Relaxed crystal structures

NpNi2Si2 (I4/mmm), relaxed in PBE:
{"group": "I4/mmm", "cell": {"a": 3.918, "c": 9.749}, "sites": [["Np", "2a", 0, 0, 0], ["Ni", "4d", 0, 0.5, 0.25], ["Si", "4e", 0, 0, 0.3764]]}

NpRh2Al2 (I4/mmm), relaxed in PBE:
{"group": "I4/mmm", "cell": {"a": 3.918, "c": 11.676}, "sites": [["Np", "2a", 0, 0, 0], ["Al", "4d", 0, 0.5, 0.25], ["Rh", "4e", 0, 0, 0.3856]]}

NpRh2Al2 (I4/mmm), relaxed in PBE:
{"group": "I4/mmm", "cell": {"a": 4.265, "c": 9.983}, "sites": [["Np", "2a", 0, 0, 0], ["Rh", "4d", 0, 0.5, 0.25], ["Al", "4e", 0, 0, 0.3694]]}

Li2NpAs2 (I4/mmm), relaxed in PBE:
{"group": "I4/mmm", "cell": {"a": 3.899, "c": 12.051}, "sites": [["Np", "2a", 0, 0, 0], ["Li", "4d", 0, 0.5, 0.25], ["As", "4e", 0, 0, 0.3856]]}

Li2NpTe2 (I4/mmm), relaxed in PBE:
{"group": "I4/mmm", "cell": {"a": 4.029, "c": 14.575}, "sites": [["Np", "2a", 0, 0, 0], ["Li", "4d", 0, 0.5, 0.25], ["Te", "4e", 0, 0, 0.3784]]}

NpRh2Si2 (Fmmm), relaxed in PBE:
{"group": "Fmmm", "cell": {"a": 5.322, "b": 6.887, "c": 9.484}, "sites": [["Np", "4a", 0, 0, 0], ["Rh", "8i", 0, 0, 0.355], ["Si", "8f", 0.25, 0.25, 0.25]]}

YRh2Si2 (Fmmm), no spin, relaxed in PBE:
{"group": "Fmmm", "cell": {"a": 5.229, "b": 7.177, "c": 9.238}, "sites": [["Y", "4a", 0, 0, 0], ["Rh", "8i", 0, 0, 0.347], ["Si", "8f", 0.25, 0.25, 0.25]]}

NpCo2Si2 (I4/mmm), relaxed in PBE:
{"group": "I4/mmm", "cell": {"a": 3.83, "c": 9.939}, "sites": [["Np", "2a", 0, 0, 0], ["Co", "4d", 0, 0.5, 0.25], ["Si", "4e", 0, 0, 0.3735]]}

NpIr2Si2 (I4/mmm), relaxed in PBE:
{"group": "I4/mmm", "cell": {"a": 4.059, "c": 10.127}, "sites": [["Np", "2a", 0, 0, 0], ["Ir", "4d", 0, 0.5, 0.25], ["Si", "4e", 0, 0, 0.3799]]}
